Relaxed surfaces of PbPtBi5Sc5Sr12O36 (P1)

Miller indices refer to the conventional cell with roughly a = 8.2 Å, b = 12.9 Å, c = 8.2 Å, alpha = 89.9°, beta = 89.9°, gamma = 71.4°. A slab's termination, or an adsorbate's site, needn't be the most stable one. Unless it was free, the lattice is the bulk crystal's, which may come from another functional.

A (010) slab (5 Bi, 36 O, 1 Pb, 1 Pt, 5 Sc and 12 Sr atoms), relaxed in r2SCAN with the first 20 atoms held:
60
Lattice="8.1904 0 0 0.02 8.203 0 0 0 26.2012" pbc="T T F"
O 6.16 0.363 12.038
O 0.322 2.168 12.027
O 3.815 2.175 12.052
O 2.097 4.623 12.089
Bi 0.025 0.119 12.364
Sc 4.123 0.117 12.381
Sc 0.054 4.222 12.393
Bi 4.126 4.219 12.371
O 6.172 3.827 12.609
O 4.466 6.265 12.643
O 7.89 6.277 12.648
O 2.092 8.097 12.672
O 4.36 0.367 14.428
O 7.943 0.452 14.393
Sr 2.145 2.009 14.353
O 0.415 3.909 14.394
O 3.783 3.959 14.398
Sr 2.159 6.222 14.377
Sr 6.101 2.185 14.604
Sr 6.116 6.485 14.575
O 6.222 4.438 7.548
O 3.7 6.257 7.869
O 2.069 0.417 8.125
O 0.335 6.249 8.09
Pb 4.205 4.222 8.165
Sc 0.034 0.056 8.329
Bi 4.115 0.055 8.283
Bi 8.156 4.226 8.272
O 6.192 8.06 8.523
O 4.358 2.134 8.618
O 8.024 2.149 8.564
O 2.068 3.999 8.588
Sr 2.075 6.181 10.108
Sr 2.067 2.014 10.187
O 4.533 4.533 10.281
O 7.837 4.473 10.287
O 0.303 8.015 10.292
O 3.878 7.966 10.302
Sr 6.218 2.284 10.441
Sr 6.203 6.41 10.529
O 6.166 4.409 16.062
O 0.299 6.291 16.145
O 2.15 0.315 16.213
O 3.956 6.317 16.271
Pt 4.135 0.124 16.443
Bi 0.04 4.236 16.442
Sc 0.004 0.126 16.525
Sc 4.1 4.215 16.509
O 4.319 2.116 16.63
O 6.144 8.116 16.637
O 7.985 2.18 16.697
O 2.073 4.052 16.871
Sr 2.095 6.376 18.143
Sr 2.142 1.869 18.175
Sr 6.098 2.405 18.318
Sr 5.999 6.221 18.276
O 3.949 8.16 18.421
O 4.514 4.317 18.472
O 7.813 4.477 18.46
O 0.471 8.196 18.46

A (010) slab (5 Bi, 36 O, 1 Pb, 1 Pt, 5 Sc and 12 Sr atoms), relaxed in r2SCAN with the first 20 atoms held:
60
Lattice="8.1904 0 0 0.02 8.203 0 0 0 26.2847" pbc="T T F"
Sr 2.128 2.039 11.931
O 7.931 4.472 11.946
Sr 2.134 6.029 11.906
O 0.404 7.929 11.947
O 4.349 4.387 11.982
O 3.772 7.98 11.952
Sr 6.085 2.302 12.129
Sr 6.09 6.205 12.158
O 6.154 0.189 13.626
O 0.232 2.098 13.683
O 3.928 2.126 13.734
O 2.095 4.334 13.76
Bi 0.015 0.047 13.966
Sc 4.097 0.052 13.978
Sc 0.018 4.15 13.983
Pt 4.114 4.147 13.975
O 6.137 3.955 14.176
O 4.303 6.168 14.221
O 8.011 6.203 14.293
O 2.076 8.088 14.357
O 0.287 3.903 7.823
O 4.407 0.168 7.85
O 7.841 0.264 7.902
O 3.71 3.934 7.855
Sr 2.134 5.843 7.934
Sr 2.053 2.145 7.955
Sr 6.189 2.093 8.136
Sr 6.3 6.528 8.09
O 6.145 4.464 9.525
O 0.358 6.194 9.579
O 2.064 0.51 9.718
O 3.711 6.181 9.714
Sc 4.118 4.129 9.813
Bi 4.091 0.03 9.907
Sc 0.032 0.069 9.882
Bi 8.176 4.153 9.889
O 4.481 2.085 10.152
O 7.785 2.117 10.189
O 2.04 3.85 10.199
O 6.155 7.808 10.193
Sr 2.09 2.028 15.792
Sr 2.094 6.036 15.824
O 4.425 0.35 16.029
O 7.872 0.352 16.03
O 3.789 3.833 15.971
O 0.371 3.873 16.035
Sr 6.127 2.25 16.082
Sr 6.139 6.328 16.054
O 6.18 4.391 17.691
O 3.857 6.224 17.694
O 2.068 0.342 17.805
O 0.268 6.201 17.761
Bi 4.126 0.101 18.036
Sc 8.172 0.11 17.967
Bi 0.078 4.133 18.041
Pb 4.07 4.143 18.099
O 7.857 2.119 18.24
O 6.165 7.856 18.265
O 4.598 2.113 18.376
O 2.054 3.779 18.606

A (001) slab (10 Bi, 72 O, 2 Pb, 2 Pt, 10 Sc and 24 Sr atoms), relaxed in r2SCAN with the first 45 atoms held:
120
Lattice="8.203 0 0 -4.0202 12.2977 0 0 0 30.1454" pbc="T T F"
O 2.155 7.965 11.957
Bi 0.067 4.155 12.134
Sc 4.168 4.166 12.142
Sc 0.082 8.209 12.129
Pt 4.177 8.206 12.137
Bi 4.129 0.016 12.151
Pb -3.99 12.296 12.154
O -2.005 8.452 12.32
O 4.417 6.213 12.374
O 2.113 4.427 12.469
O 0.373 10.274 12.469
O 6.16 0.359 12.595
O 0.386 2.086 12.561
Sr -1.963 6.392 14.111
Sr 2.336 6.363 14.115
Sr 2.293 10.263 14.148
O 3.659 0.224 14.177
Sr 2.259 2.313 14.223
O 4.418 3.826 14.179
O -0.321 4.396 14.181
O 0.224 7.86 14.187
O 3.99 8.41 14.16
Sr -1.782 10.219 14.153
O -3.712 11.785 14.217
Sr 6.371 2.261 14.255
O 6.202 0.328 15.895
O 0.365 2.065 15.89
O 2.133 4.439 15.893
O 0.411 10.252 15.892
O 4.511 6.183 15.957
O -1.961 8.53 16.028
Bi 0.042 0.024 16.239
Bi 4.179 4.155 16.234
Bi 0.087 8.204 16.238
Sc 4.19 8.22 16.232
Sc 0.121 12.28 16.222
Sc 0.079 4.184 16.253
O 3.871 2.084 16.5
O 6.228 3.818 16.527
O 2.138 7.921 16.451
O -0.233 6.185 16.611
O 3.894 10.293 16.578
O -1.94 12.033 16.634
Sr 2.044 1.941 18.243
Sr 5.98 2.037 18.257
O 6.186 0.245 7.805
O 0.319 2.04 7.826
O 2.105 4.325 7.837
O 0.33 10.223 7.783
O 4.408 6.145 7.854
O -1.995 8.386 7.977
Bi -0.001 0.022 8.084
Sc 0.095 4.051 8.13
Bi 4.122 4.127 8.08
Sc 4.174 8.126 8.145
Bi 0.041 8.208 8.092
Sc 0.161 12.195 8.128
O 4.007 2.05 8.311
O 6.205 3.968 8.332
O 2.113 8.033 8.308
O -0.075 6.156 8.382
O 4.041 10.266 8.377
O -1.944 12.127 8.404
Sr 2.062 1.947 9.964
Sr 6.012 2.048 9.992
O 7.942 0.465 10.1
O 0.408 3.837 10.089
O 3.931 4.402 10.105
Sr 6.092 6.118 10.058
Sr 2.062 6.154 10.098
O 4.333 7.984 10.118
O -0.078 8.563 10.106
Sr -2.151 10.04 10.072
Sr 2.084 10.017 10.051
O 0.543 12.093 10.096
O -1.912 11.967 11.683
O 3.851 2.056 11.824
O 6.233 3.827 11.822
O -0.186 6.17 11.753
O 3.846 10.2 11.776
O 7.983 0.505 18.32
O 0.479 3.897 18.315
O 3.966 4.465 18.276
Sr 6.072 6.143 18.309
Sr 2.081 6.164 18.31
O 4.387 8.001 18.272
O -0.047 8.593 18.268
Sr -2.17 10.03 18.277
Sr 2.06 10.046 18.271
O 0.548 12.154 18.307
O -0.227 6.205 20.015
O 3.845 10.185 19.983
O -1.902 11.875 19.952
O 3.78 2.102 20.069
O 6.247 3.777 20.07
O 2.216 7.941 20.161
Bi 0.1 4.179 20.35
Pt 4.239 8.196 20.303
Pb 0.045 0.024 20.429
Bi 4.144 0.038 20.358
Sc 4.201 4.21 20.392
Sc 0.124 8.251 20.371
O 4.529 6.225 20.532
O -1.967 8.499 20.467
O 0.482 10.3 20.606
O 6.156 0.508 20.731
O 2.139 4.519 20.665
O 0.487 2.118 20.782
Sr -1.812 6.47 22.149
Sr 2.291 6.486 22.148
Sr 2.443 10.091 22.102
Sr -1.889 10.305 22.143
Sr 2.443 2.339 22.268
Sr 6.283 2.448 22.26
O 4.137 8.302 22.349
O 3.666 0.193 22.367
O 4.353 3.838 22.382
O -0.286 4.387 22.387
O 0.258 7.965 22.36
O 4.345 11.758 22.445

A (110) slab (10 Bi, 72 O, 2 Pb, 2 Pt, 10 Sc and 24 Sr atoms), relaxed in r2SCAN with the first 53 atoms held:
120
Lattice="8.1904 0 0 -0.0112 12.9382 0 0 0 30.7835" pbc="T T F"
O 3.793 11.237 11.95
O 0.3 11.259 11.934
Sr 2.123 8.998 12.506
O 2.064 1.989 12.558
Bi 0.022 2.554 12.673
Pb 4.127 2.571 12.666
O 6.189 3.144 12.765
Sr 6.079 8.814 12.752
O 4.291 6.841 13.358
O 8 6.784 13.413
O 7.868 0.714 13.615
O 4.538 0.697 13.651
Sr 2.091 5.298 13.672
O 6.149 11.221 13.692
Sc 0.032 11.548 14.001
Bi 4.103 11.569 13.992
Sr 6.128 5.233 14.113
O 0.392 9.55 14.325
O 2.074 11.962 14.288
O 3.761 9.561 14.375
O 0.421 3.461 14.519
O 3.676 3.53 14.531
Sr 2.033 1.355 15.166
O 2.065 7.309 15.225
Bi 0.024 7.73 15.258
Sc 4.105 7.721 15.266
O 6.163 8.098 15.287
Sr 6.206 1.065 15.497
O 4.444 11.946 16.021
O 7.867 11.945 16.033
O 6.16 3.486 16.179
O 4.449 5.848 16.183
O 7.872 5.884 16.203
Sr 2.136 10.285 16.519
Bi 4.134 3.828 16.567
Sc 0.015 3.867 16.557
Sr 6.093 10.177 16.83
O 3.827 1.786 16.934
O 2.096 4.159 16.937
O 0.296 1.785 16.952
O 0.241 8.637 17.119
O 3.937 8.597 17.161
Sr 2.09 6.621 17.702
O 2.07 12.488 17.771
Sc 4.121 12.833 17.893
Bi 0.022 12.85 17.889
O 6.169 0.298 18.02
Sr 6.133 6.457 18
O 4.583 4.133 18.603
O 7.883 4.178 18.624
O 4.357 10.965 18.766
O 7.94 11.026 18.836
Sr 2.058 2.487 18.937
Sr 6.115 11.292 7.881
O 6.114 0.828 8.245
O 4.395 9.259 8.347
O 7.853 9.349 8.277
O 4.215 3.276 8.508
O 7.997 3.232 8.665
Bi 4.14 1.297 8.826
Sr 2.122 7.854 8.808
Sc 8.116 1.346 8.904
O 2.054 1.458 9.067
Sr 6.16 7.722 9.108
O 3.968 12.174 9.078
O 0.01 12.159 9.183
O 0.328 6.211 9.351
O 3.953 6.134 9.455
Sr 1.921 4.119 9.566
Sr 6.128 3.922 10.021
Sc 4.063 10.283 10.021
O 2.053 9.893 10.118
Bi 0.011 10.282 10.083
O 6.106 10.533 10.312
O 4.583 1.521 10.843
O 7.867 1.5 10.907
O 4.341 8.361 11.038
O 7.935 8.465 11.114
Sr 2.008 12.846 11.094
O 6.088 6.169 11.231
Sc 0.034 6.417 11.291
Pt 4.098 6.44 11.351
O 2.141 6.741 11.498
Sr 6.208 12.69 11.577
O 0.392 4.36 11.707
O 3.686 4.491 11.676
O 6.144 8.756 19.124
Pt 4.107 8.991 19.124
Sc 0.05 8.955 19.17
O 2.102 9.253 19.215
Sr 6.257 2.441 19.377
O 3.819 7.004 19.414
O 0.338 6.938 19.508
O 3.763 0.864 19.747
O 0.377 0.829 19.758
O 2.108 4.559 20.25
Sr 2.088 11.494 20.269
Bi 0.045 5.075 20.478
Pb 4.173 5.142 20.505
O 6.228 5.638 20.464
Sr 6.173 11.318 20.588
O 4.23 9.368 21.098
O 8.116 9.313 21.323
O 8.095 3.152 21.385
O 6.162 0.865 21.508
Sr 2.104 7.761 21.467
Sc 0.095 1.131 21.686
Bi 4.098 1.17 21.725
O 4.364 3.206 21.669
Sr 6.129 7.783 21.704
O 0.214 12.064 22.072
O 3.907 12.09 22.09
O 2.118 1.584 22.301
O 0.474 5.956 22.266
O 3.75 6.05 22.316
Sr 2.125 4.108 22.743
Sc 4.069 10.262 22.848
O 2.23 9.623 23.151
O 5.963 9.846 23.186
Bi 0.1 10.3 23.207

A (100) slab (10 Bi, 72 O, 2 Pb, 2 Pt, 10 Sc and 24 Sr atoms), relaxed in r2SCAN with the first 60 atoms held:
120
Lattice="8.1904 0 0 -0.0312 12.9896 0 0 0 31.408" pbc="T T F"
O 6.138 5.338 11.925
O 3.796 7.18 11.95
O 0.265 7.169 11.964
O 8 0.301 12.134
O 4.291 0.38 12.124
O 6.129 8.992 12.366
Sr 2.123 2.617 12.738
Sr 6.079 2.322 12.823
Bi 4.103 9.033 12.882
Sc -0.017 9.07 12.897
O 2.065 9.077 13.376
O 3.793 4.741 13.636
O 0.3 4.768 13.637
O 4.418 10.88 13.788
O 7.841 10.896 13.825
O 2.034 12.623 13.898
Sr 2.026 6.538 13.973
Bi -0.008 12.941 14.177
Sc 4.074 12.928 14.178
Sr 6.216 6.19 14.278
O 6.163 0.227 14.421
O 0.392 1.966 14.524
O 3.761 1.945 14.57
O 4.552 8.055 14.693
O 7.852 8.079 14.737
O 6.149 3.683 15.02
Sc 0.032 3.759 15.464
Bi 4.103 3.781 15.469
Sr 2.058 10.586 15.466
Sr 6.101 10.276 15.606
O 2.074 3.918 15.942
O 0.209 12.548 16.21
O 3.906 12.491 16.22
O 2.053 7.328 16.338
O 4.527 5.638 16.436
O 7.857 5.673 16.418
Sr 2.136 1.237 16.719
Bi 0.01 7.71 16.768
Pb 4.116 7.728 16.773
Sr 6.093 0.964 16.903
O 0.346 9.738 17.108
O 3.747 9.83 17.091
O 6.178 8.127 17.197
O 4.444 2.865 17.318
O 7.867 2.856 17.327
O 6.115 11.484 17.809
Sr 2.022 5.255 18.043
Sr 6.194 4.824 18.134
Sc -0.004 11.604 18.056
Pt 4.092 11.612 18.055
O 2.073 11.756 18.303
O 0.41 7.328 18.79
O 3.664 7.375 18.841
O 4.357 0.432 18.925
O 7.94 0.439 19.017
O 2.07 2.248 19.043
Sr 2.08 9.306 19.215
Sc 4.121 2.451 19.348
Bi 0.022 2.466 19.355
Sr 6.116 8.988 19.529
Sr 2.035 0.325 8.014
O 2.022 10.72 8.201
O 0.398 2.149 8.515
O 3.899 2.102 8.588
O 0.067 8.362 8.744
O 4.058 8.294 8.829
Pb 4.035 10.308 9.043
Bi 0.102 10.323 9.112
Sr 6.106 3.648 9.213
Sr 2.098 3.769 9.186
O 6.197 10.388 9.359
O 0.209 12.358 9.375
O 3.71 12.44 9.489
O 4.276 5.31 9.564
O 7.981 5.445 9.563
Sr 2.049 7.402 10.045
Sr 6.152 7.525 10.048
O 6.062 1.233 10.182
Sc 8.096 1.263 10.226
Pt 4.118 1.255 10.319
O 2.128 1.342 10.539
O 0.425 10.078 11.11
O 4.293 3.02 11.186
O 3.738 10.185 11.158
O 7.956 3.062 11.277
O 2.057 4.919 11.34
Sr 2.039 11.92 11.531
Bi 8.172 5.129 11.595
Sc 4.126 5.161 11.561
Sr 6.108 11.554 11.664
O 6.157 2.547 19.695
O 0.166 4.514 19.653
O 3.978 4.518 19.68
O 8.019 10.604 19.863
O 4.265 10.733 19.873
O 6.141 6.439 20.247
Sr 2.157 12.983 20.501
Sc 0.06 6.345 20.709
Bi 4.078 6.385 20.698
Sr 6.045 12.89 20.735
O 2.063 6.264 20.963
O 0.365 2.176 21.38
O 3.872 2.117 21.502
O 4.486 8.317 21.588
O 7.837 8.307 21.695
O 2.053 10.156 21.666
Sc 4.101 10.347 21.798
Sr 6.15 3.702 21.868
Bi 0.01 10.321 21.859
Sr 2.035 3.964 22.064
O 6.175 10.619 22.186
O 0.276 12.349 22.229
O 3.899 12.354 22.277
O 7.81 5.416 22.422
O 4.459 5.419 22.506
Sr 6.202 7.099 23.015
Sc 0.112 1.154 23.054
O 6.341 1.504 23.088
Bi 4.018 1.15 23.376
O 1.854 1.853 23.665

A (210) slab (15 Bi, 108 O, 3 Pb, 3 Pt, 15 Sc and 36 Sr atoms), relaxed in r2SCAN with the first 82 atoms held:
180
Lattice="8.1904 0 0 -0.0424 24.596 0 0 0 27.9647" pbc="T T F"
Sr 2.112 18.386 11.729
Sr 2.09 2.214 11.801
Sr 2.136 6.063 11.841
Sr 2.022 10.294 11.829
O 0.241 4.31 11.887
O 3.937 4.259 11.915
O 4.444 7.797 11.895
O 7.867 7.792 11.907
O 0.41 12.496 11.883
O 3.664 12.558 11.916
O 7.988 15.998 11.887
O 4.28 16.07 11.853
Sr 6.068 18.133 11.903
O 0.289 20.711 11.903
O 3.781 20.685 11.91
O 4.541 24.164 11.867
O 7.841 24.2 11.901
Sr 6.133 1.963 12.032
Sr 6.093 5.863 12.102
Sr 6.194 9.914 12.05
Sr 6.116 14.305 12.059
Sr 6.205 22.263 12.062
O 6.148 11.994 13.465
O 0.377 1.927 13.628
O 3.778 2.009 13.582
O 3.815 10.142 13.642
O 0.381 18.333 13.629
O 6.138 20.118 13.558
O 6.146 3.805 13.741
O 2.07 7.756 13.727
O 0.285 10.136 13.659
O 3.749 18.328 13.679
O 2.042 23.993 13.658
O 2.054 15.922 13.772
Sc 0.027 3.997 13.937
Pt 4.123 4.004 13.934
Sc 0.003 12.235 13.944
Bi 4.123 12.195 13.941
Bi 0.012 16.311 13.937
Sc 4.094 16.3 13.942
Bi -0.001 24.492 13.945
Pb 4.105 24.511 13.944
Sc 4.121 8.045 13.952
Bi 0.022 8.062 13.954
Sc 0.021 20.331 13.955
Bi 4.092 20.354 13.953
O 2.104 4.219 14.124
O 6.151 16.651 14.08
O 6.209 0.427 14.22
O 4.357 5.996 14.188
O 6.158 8.386 14.2
O 4.438 14.233 14.218
O 7.861 14.261 14.248
O 7.94 6.031 14.273
O 4.516 22.421 14.284
O 7.845 22.448 14.256
O 2.085 12.392 14.397
O 2.063 20.632 14.359
Sr 2.111 2.182 15.763
Sr 2.143 6.061 15.831
Sr 2.046 10.172 15.764
Sr 2.078 14.485 15.903
Sr 2.125 18.334 15.942
Sr 2.011 22.565 15.93
O 0.441 0.171 15.984
O 3.696 0.233 16.018
O 4.311 3.745 15.954
O 8.019 3.673 15.988
Sr 6.099 5.808 16.005
O 0.32 8.386 16.005
O 3.813 8.36 16.012
O 4.572 11.839 15.969
O 7.872 11.875 16.003
O 3.926 16.53 16.017
O 0.229 16.581 15.989
O 4.433 20.068 15.997
O 7.856 20.063 16.008
Sr 6.121 14.234 16.133
Sr 6.148 1.98 16.161
Sr 6.236 9.938 16.163
Sr 6.082 18.134 16.203
Sr 6.183 22.185 16.152
O 0.375 16.683 7.837
O 7.788 20.103 7.843
Sr 2.027 14.86 7.935
O 3.841 16.661 7.914
Sr 2.072 18.462 7.945
O 4.469 20.061 7.866
Sr 6.057 18.191 8.05
Sr 6.055 21.998 8.025
O 2.087 12.087 9.08
O 6.105 24.32 9.21
O 3.919 22.541 9.439
O 6.155 8.071 9.537
O 0.25 6.055 9.588
O 0.354 14.29 9.609
O 3.666 14.408 9.638
O 0.054 22.531 9.591
O 2.074 3.742 9.737
O 3.884 6.035 9.68
O 6.046 16.242 9.734
Sc 8.095 16.339 9.746
Pb 4.103 12.264 9.798
O 2.028 20.098 9.755
Bi -0.026 20.406 9.839
Sc 4.075 20.361 9.771
Bi 0.024 4.045 9.875
Sc 4.111 4.057 9.941
Sc 8.149 8.049 9.937
Bi 4.134 8.056 9.897
Bi 0.05 12.211 9.854
Pt 4.09 16.356 9.852
Bi 4.123 24.53 9.873
O 2.098 16.543 10.041
Sc 8.127 24.504 9.955
O 6.158 4.165 10.134
O 4.284 18.316 10.139
O 2.093 0.08 10.219
O 4.312 1.959 10.187
O 8.028 1.981 10.176
O 2.067 8.213 10.238
O 6.164 12.446 10.206
O 7.923 18.364 10.208
O 6.102 20.688 10.172
O 4.199 10.126 10.284
O 8.15 10.108 10.292
Sr 2.036 22.428 11.588
Sr 2.032 14.512 11.694
O 6.122 24.392 17.615
O 0.275 6.024 17.709
O 3.9 6.013 17.729
O 6.172 7.843 17.696
O 2.099 11.693 17.662
O 0.366 14.209 17.72
O 3.761 14.307 17.719
O 0.24 22.392 17.717
O 3.879 22.411 17.724
O 2.09 3.764 17.803
O 2.063 20.028 17.796
Sc 4.128 3.931 17.917
O 6.106 16.062 17.899
Bi 0.041 3.995 17.988
Bi 4.096 8.026 18.013
Sc 0.072 8.072 17.954
Bi 0.039 12.161 18.046
Pt 4.087 16.293 18.04
Pb 4.156 12.196 18.106
Sc 0.051 16.264 18.103
Bi 0.017 20.332 18.053
Sc 4.117 20.361 18.09
Sc 0.05 24.431 18.131
Bi 4.064 24.478 18.094
O 6.177 4.3 18.2
O 6.214 12.709 18.226
O 2.1 16.542 18.243
O 4.504 1.984 18.348
O 8.061 10.047 18.325
O 4.34 18.265 18.278
O 7.926 18.292 18.322
O 6.155 20.617 18.285
O 7.886 2.024 18.444
O 2.054 24.491 18.423
O 2.088 8.29 18.63
O 4.36 9.98 18.604
Sr 2.084 14.469 19.804
Sr 2.228 18.502 19.799
Sr 2.104 22.375 19.85
Sr 2.105 10.521 19.881
Sr 6.124 17.941 19.892
O 0.494 12.436 20.018
Sr 6.104 14.429 19.954
O 7.716 24.078 20.026
Sr 6.229 1.278 20.063
O 3.687 12.502 20.109
O 7.939 16.012 20.095
O 4.248 16.125 20.071
O 3.809 20.534 20.078
O 0.304 20.56 20.099
Sr 6.144 22.23 20.082
O 4.495 24.084 20.096

A (01-1) slab (10 Bi, 72 O, 2 Pb, 2 Pt, 10 Sc and 24 Sr atoms), relaxed in r2SCAN with the first 58 atoms held:
120
Lattice="8.203 0 0 -4.0003 14.7872 0 0 0 30.2929" pbc="T T F"
O 2.135 8.785 11.953
Sc 0.062 9.084 11.962
Pt 4.157 9.086 11.969
O -2.025 9.393 11.986
O 3.831 1.858 12.182
O 3.919 4.827 12.345
Sr -1.802 11.878 12.533
Sr 2.273 11.912 12.504
O 6.162 0.06 12.65
O 0.446 4.35 12.679
O -0.214 7.208 12.801
Sc 0.101 14.741 13.114
Bi -3.998 14.785 13.105
O 4.397 7.558 13.271
O 3.97 10.377 13.541
O -1.96 14.763 13.594
Sr 2.004 2.703 13.712
Sr 5.94 2.791 13.67
O 0.204 9.934 13.868
O 0.391 12.87 13.963
O 6.204 5.277 14.134
Bi 0.047 5.711 14.211
Sc 4.148 5.725 14.212
O 2.093 6.124 14.339
O -0.278 1.549 14.527
O 3.874 13.284 14.512
Sr 2.317 8.647 14.637
Sr -1.983 8.669 14.618
O 4.559 0.976 14.933
O -1.981 11.511 15.03
O 3.823 3.813 15.122
Bi 0.067 11.356 15.385
Sc 4.17 11.366 15.371
O 0.366 4.225 15.712
O 2.118 11.238 15.719
O -0.341 7.046 15.781
O 4.398 6.57 16.096
Sr -2.191 14.02 16.099
Sr 2.05 14.009 16.092
O 2.081 1.732 16.335
O 4.491 9.518 16.27
Pb 0.011 2.261 16.53
Bi 4.109 2.275 16.518
O 6.14 2.806 16.697
O -0.253 9.882 16.814
O -0.09 12.814 16.867
Sr 2.239 5.335 16.971
Sr 6.351 5.309 17.026
O 2.113 8.029 17.183
O 4.36 12.333 17.221
O 7.837 0.317 17.386
Sc 0.059 8.018 17.624
Bi 4.159 7.982 17.624
O 4.373 0.753 17.912
O 3.639 3.57 18.09
O -1.995 7.864 18.055
Sr -2.149 10.811 18.28
Sr 2.065 10.833 18.269
O 4.058 8.852 8.035
O 6.148 7.145 8.24
O 0.341 11.044 8.248
Bi -0.02 6.688 8.58
Sc 4.152 6.96 8.62
O 2.117 6.939 8.763
O -3.833 14.582 9.055
Sr -2.148 9.518 9.223
Sr 2.084 9.473 9.24
O 4.29 1.888 9.34
O 4.386 5.175 9.64
O -1.99 11.959 9.68
Bi 0.094 12.333 9.729
Pb 4.224 12.683 9.757
O 2.083 12.965 9.937
O -0.073 8.274 9.977
Sr 2.172 0.867 10.12
O -0.175 5.356 10.12
Sr 6.211 0.722 10.239
O 2.001 3.386 10.462
O 4.327 7.811 10.494
O 3.773 10.641 10.625
Bi 4.118 3.426 10.668
Sc 0.054 3.532 10.966
O -0.323 13.875 11.064
O 6.225 3.257 11.161
O 0.303 11.011 11.249
Sr 2.108 6.244 11.332
Sr 6.004 6.192 11.439
O 0.286 1.501 11.666
O 4.456 13.18 11.809
O 0.353 6.056 18.393
O 0.201 2.919 18.796
O 2.165 13.343 18.795
Pt 4.167 13.617 18.838
Sc 0.057 13.661 18.766
O -2.048 13.891 18.808
O 3.866 6.422 18.998
O 3.963 9.487 19.037
Sr 6.247 1.505 19.439
O -0.115 11.698 19.497
Sr 2.486 1.664 19.615
O 6.212 4.817 19.58
O 0.373 8.776 19.711
Sc 4.182 4.347 19.844
Bi 0.089 4.708 19.917
O 4.374 12.092 20.148
O 2.12 4.506 20.356
Sr 6.114 7.366 20.521
O 4.003 14.75 20.478
O 4.47 2.658 20.583
Sr 2.122 7.175 20.629
O 0.081 14.418 20.589
O -1.979 9.969 20.95
Sc 4.12 9.961 20.968
Bi 0.061 10.371 21.034
O 2.15 10.604 21.099
Sr 2.055 13.122 21.285
Sr -1.888 13.171 21.251
O -0.095 6.091 21.374
O 4.045 8.18 21.593
O -0.098 11.838 22.404

A (01-1) slab (10 Bi, 72 O, 2 Pb, 2 Pt, 10 Sc and 24 Sr atoms), relaxed in r2SCAN with the first 58 atoms held:
120
Lattice="8.203 0 0 -4.0003 14.7872 0 0 0 30.2929" pbc="T T F"
O 2.135 8.785 11.953
Sc 0.062 9.084 11.962
Pt 4.157 9.086 11.969
O -2.025 9.393 11.986
O 3.831 1.858 12.182
O 3.919 4.827 12.345
Sr -1.802 11.878 12.533
Sr 2.273 11.912 12.504
O 6.162 0.06 12.65
O 0.446 4.35 12.679
O -0.214 7.208 12.801
Sc 0.101 14.741 13.114
Bi -3.998 14.785 13.105
O 4.397 7.558 13.271
O 3.97 10.377 13.541
O -1.96 14.763 13.594
Sr 2.004 2.703 13.712
Sr 5.94 2.791 13.67
O 0.204 9.934 13.868
O 0.391 12.87 13.963
O 6.204 5.277 14.134
Bi 0.047 5.711 14.211
Sc 4.148 5.725 14.212
O 2.093 6.124 14.339
O -0.278 1.549 14.527
O 3.874 13.284 14.512
Sr 2.317 8.647 14.637
Sr -1.983 8.669 14.618
O 4.559 0.976 14.933
O -1.981 11.511 15.03
O 3.823 3.813 15.122
Bi 0.067 11.356 15.385
Sc 4.17 11.366 15.371
O 0.366 4.225 15.712
O 2.118 11.238 15.719
O -0.341 7.046 15.781
O 4.398 6.57 16.096
Sr -2.191 14.02 16.099
Sr 2.05 14.009 16.092
O 2.081 1.732 16.335
O 4.491 9.518 16.27
Pb 0.011 2.261 16.53
Bi 4.109 2.275 16.518
O 6.14 2.806 16.697
O -0.253 9.882 16.814
O -0.09 12.814 16.867
Sr 2.239 5.335 16.971
Sr 6.351 5.309 17.026
O 2.113 8.029 17.183
O 4.36 12.333 17.221
O 7.837 0.317 17.386
Sc 0.059 8.018 17.624
Bi 4.159 7.982 17.624
O 4.373 0.753 17.912
O 3.639 3.57 18.09
O -1.995 7.864 18.055
Sr -2.149 10.811 18.28
Sr 2.065 10.833 18.269
O 4.059 8.825 8.002
O 6.146 7.216 8.18
O 0.352 11.044 8.251
Bi -0.028 6.688 8.579
Sc 4.153 6.944 8.624
O 2.11 6.938 8.828
O -3.833 14.585 9.058
Sr -2.162 9.523 9.219
Sr 2.091 9.46 9.23
O 4.29 1.888 9.341
O 4.424 5.164 9.627
O -1.987 11.966 9.671
Bi 0.098 12.332 9.731
Pb 4.224 12.686 9.758
O 2.084 12.97 9.941
O -0.086 8.276 9.978
Sr 2.174 0.867 10.121
O -0.198 5.356 10.12
Sr 6.213 0.723 10.24
O 2.004 3.397 10.459
O 4.332 7.798 10.499
O 3.777 10.639 10.607
Bi 4.122 3.426 10.668
Sc 0.053 3.535 10.964
O -0.325 13.873 11.067
O 6.226 3.248 11.167
Sr 2.098 6.244 11.344
O 0.302 11.012 11.253
Sr 6.001 6.192 11.455
O 0.291 1.502 11.668
O 4.455 13.178 11.811
O 0.353 6.055 18.392
O 0.2 2.919 18.796
O 2.163 13.345 18.795
Pt 4.169 13.616 18.833
Sc 0.058 13.661 18.767
O -2.044 13.893 18.809
O 3.866 6.422 18.998
O 3.963 9.487 19.037
Sr 6.243 1.502 19.44
O -0.117 11.697 19.498
Sr 2.483 1.661 19.615
O 6.211 4.818 19.58
O 0.376 8.777 19.709
Sc 4.18 4.346 19.844
Bi 0.088 4.708 19.916
O 4.38 12.09 20.138
O 2.119 4.508 20.357
Sr 6.112 7.365 20.521
O 4.01 14.753 20.468
O 4.469 2.657 20.583
Sr 2.121 7.174 20.628
O 0.085 14.418 20.593
O -1.978 9.966 20.95
Sc 4.12 9.961 20.968
Bi 0.062 10.371 21.034
O 2.152 10.609 21.096
Sr -1.884 13.175 21.249
Sr 2.052 13.127 21.283
O -0.096 6.091 21.373
O 4.043 8.181 21.593
O -0.099 11.838 22.404
